Relaxed point defects in Ni3Fe4P6O24 (P-1)

Each is one defect in a periodic cell, named by the atoms that it adds and removes. Nearby atoms may have rearranged, and its site needn't be the most stable one. Unless it was free, the lattice is the bulk crystal's, which may come from another functional.

One O vacancy (Fe8Ni6O47P12), relaxed in r2SCAN+U:
73
Lattice="4.7605 7.7902 0.0428 -2.9562 -2.966 8.1931 1.9808 -13.688 16.3697" pbc="T T T"
O 0.947 -0.371 1.91
O 1.387 1.995 2.504
O 3.937 5.361 2.76
P 1.024 0.628 3.087
O 2.153 0.235 4.088
Fe 3.943 4.112 4.313
O 2.03 4.118 4.362
O 3.896 2.345 5.351
O -0.672 -2.572 5.846
Ni 2.11 -0.655 5.925
O 2.312 -2.569 6.306
P -1.03 -1.213 6.391
O 0.203 -0.287 6.392
O 2.286 1.121 6.846
P 3.471 2.095 6.802
Fe 0.365 1.644 7.225
O 4.744 1.168 7.331
O 3.265 3.264 7.689
O -1.583 -1.348 7.843
Ni -2.909 -2.991 8.202
O 2.057 -4.503 8.538
O 2.087 -1.478 8.808
O 0.442 0.428 8.926
P 1.702 -0.254 9.567
Fe 4.876 0.225 9.61
O 2.849 0.765 9.566
O 0.202 -5.537 9.932
P 1.458 -4.657 9.991
Ni -1.759 -5.29 10.42
O 1.044 -3.288 10.473
O 2.558 -5.281 10.853
O 4.798 -1.007 11.022
O 1.276 -0.484 11.057
P 4.415 -2.415 11.401
Fe 1.209 -2.224 12.021
O 3.073 -2.438 12.12
Fe 2.566 -6.799 12.292
O -1.747 -6.202 12.288
O 5.506 -2.931 12.391
O 0.695 -6.481 12.621
P -0.63 -6.542 13.324
O 2.529 -8.516 13.457
O 1.193 -3.498 13.711
O -0.971 -7.924 13.915
Ni 5.576 -3.628 14.334
O 3.57 -3.194 14.62
P 2.155 -8.562 14.947
P 2.109 -3.37 14.917
O 0.969 -9.572 15.083
Fe -0.829 -8.965 15.461
O 1.766 -7.246 15.544
O 3.348 -9.249 15.683
O 1.74 -4.261 16.065
Ni 0.432 -5.862 16.366
O 0.737 -12.167 16.78
O 5.452 -7.572 16.79
O -0.859 -10.226 17.061
Fe 3.408 -10.528 17.404
P 0.327 -11.019 17.661
O 1.52 -10.013 17.759
O 3.574 -8.587 18.212
P 4.825 -7.686 18.221
O 1.415 -6.283 18.332
Ni 1.599 -8.235 18.695
O 4.462 -6.312 18.713
O -0.099 -11.371 19.098
O 1.715 -13.055 20.245
Fe -0.202 -13.033 20.273
O 1.569 -9.064 20.602
P 2.722 -9.523 21.533
O -0.169 -14.253 21.908
O 2.375 -10.9 22.111
O 2.856 -8.552 22.725
